Relaxed surfaces of LiNbO2 (P63/mmc)

Miller indices refer to the conventional cell with roughly a = 2.9 Å, c = 10.5 Å. A slab's termination, or an adsorbate's site, needn't be the most stable one. Unless it was free, the lattice is the bulk crystal's, which may come from another functional.

A (11-20) slab (16 Li, 16 Nb and 32 O atoms), relaxed in r2SCAN+rVV10:
64
Lattice="5.0178 0 0 0 10.3799 0 0 0 24.9197" pbc="T T F"
O 3.406 1.222 7.425
O 3.406 3.968 7.425
O 1.612 6.412 7.425
O 1.612 9.158 7.425
Nb 2.036 2.595 7.5
Nb 2.982 7.785 7.5
Li 0 0 7.583
Li 0 5.19 7.583
Li 2.509 0 8.768
O 0.962 1.287 8.832
Nb 4.361 2.595 8.759
O 0.962 3.902 8.832
Li 2.509 5.19 8.768
O 4.056 6.477 8.832
Nb 0.656 7.785 8.759
O 4.056 9.092 8.832
O 3.469 1.284 10.276
Nb 1.786 2.595 10.294
O 3.469 3.906 10.276
O 1.549 6.474 10.276
Nb 3.232 7.785 10.294
O 1.549 9.096 10.276
Li 0 0 10.351
Li 0 5.19 10.351
Li 2.509 0 11.703
O 0.934 1.277 11.737
Nb 4.286 2.595 11.722
O 0.934 3.913 11.737
Li 2.509 5.19 11.703
O 4.084 6.467 11.737
Nb 0.732 7.785 11.722
O 4.084 9.103 11.737
Li 0 0 13.217
O 3.443 1.277 13.182
Nb 1.777 2.595 13.198
O 3.443 3.913 13.182
Li 0 5.19 13.217
O 1.575 6.467 13.182
Nb 3.24 7.785 13.198
O 1.575 9.103 13.182
Li 2.509 0 14.569
O 0.96 1.284 14.644
Nb 4.295 2.595 14.625
O 0.96 3.906 14.644
Li 2.509 5.19 14.569
O 4.058 6.474 14.644
Nb 0.723 7.785 14.625
O 4.058 9.096 14.644
O 3.471 1.287 16.088
O 3.471 3.902 16.088
O 1.547 6.477 16.088
O 1.547 9.092 16.088
Li 0 0 16.151
Nb 1.852 2.595 16.161
Li 0 5.19 16.151
Nb 3.165 7.785 16.161
Li 2.509 0 17.337
Li 2.509 5.19 17.337
Nb 4.545 2.595 17.419
Nb 0.473 7.785 17.419
O 0.897 1.222 17.495
O 0.897 3.968 17.495
O 4.121 6.412 17.495
O 4.121 9.158 17.495

A (11-20) slab (24 Li, 24 Nb and 48 O atoms), relaxed in r2SCAN+rVV10 with the first 32 atoms held:
96
Lattice="5.0178 0 0 0 10.3799 0 0 0 30.7138" pbc="T T F"
Li 0 0 13.184
O 3.345 1.271 13.184
Nb 1.673 2.595 13.184
O 3.345 3.919 13.184
Li 0 5.19 13.184
O 1.673 6.461 13.184
Nb 3.345 7.785 13.184
O 1.673 9.108 13.184
Li 2.509 0 14.633
O 0.836 1.271 14.633
Nb 4.182 2.595 14.633
O 0.836 3.919 14.633
Li 2.509 5.19 14.633
O 4.182 6.461 14.633
Nb 0.836 7.785 14.633
O 4.182 9.108 14.633
Li 0 0 16.081
O 3.345 1.271 16.081
Nb 1.673 2.595 16.081
O 3.345 3.919 16.081
Li 0 5.19 16.081
O 1.673 6.461 16.081
Nb 3.345 7.785 16.081
O 1.673 9.108 16.081
Li 2.509 0 17.53
O 0.836 1.271 17.53
Nb 4.182 2.595 17.53
O 0.836 3.919 17.53
Li 2.509 5.19 17.53
O 4.182 6.461 17.53
Nb 0.836 7.785 17.53
O 4.182 9.108 17.53
O 3.374 1.223 7.428
O 3.374 3.967 7.428
O 1.644 6.413 7.428
O 1.644 9.157 7.428
Nb 2.002 2.595 7.502
Nb 3.015 7.785 7.502
Li 0 0 7.587
Li 0 5.19 7.587
Li 2.509 0 8.788
O 0.922 1.285 8.833
Nb 4.319 2.595 8.763
O 0.922 3.905 8.833
Li 2.509 5.19 8.788
O 4.095 6.475 8.833
Nb 0.699 7.785 8.763
O 4.095 9.095 8.833
Li 0 0 10.349
O 3.416 1.282 10.278
Nb 1.73 2.595 10.293
O 3.416 3.908 10.278
Li 0 5.19 10.349
O 1.602 6.471 10.278
Nb 3.288 7.785 10.293
O 1.602 9.098 10.278
Li 2.509 0 11.734
O 0.862 1.274 11.732
Nb 4.208 2.595 11.726
O 0.862 3.916 11.732
Li 2.509 5.19 11.734
O 4.156 6.464 11.732
Nb 0.81 7.785 11.726
O 4.156 9.106 11.732
Li 0 0 18.98
O 3.371 1.274 18.982
Nb 1.699 2.595 18.988
O 3.371 3.916 18.982
Li 0 5.19 18.98
O 1.647 6.464 18.982
Nb 3.319 7.785 18.988
O 1.647 9.106 18.982
Li 2.509 0 20.364
O 0.907 1.282 20.436
Nb 4.239 2.595 20.421
O 0.907 3.908 20.436
Li 2.509 5.19 20.364
O 4.111 6.471 20.436
Nb 0.779 7.785 20.421
O 4.111 9.098 20.436
Li 0 0 21.926
O 3.431 1.285 21.881
O 3.431 3.905 21.881
Li 0 5.19 21.926
O 1.587 6.475 21.881
O 1.587 9.095 21.881
Nb 1.81 2.595 21.951
Nb 3.208 7.785 21.951
Li 2.509 0 23.127
Li 2.509 5.19 23.127
Nb 4.511 2.595 23.211
Nb 0.506 7.785 23.211
O 0.865 1.223 23.285
O 0.865 3.967 23.285
O 4.153 6.413 23.285
O 4.153 9.157 23.285
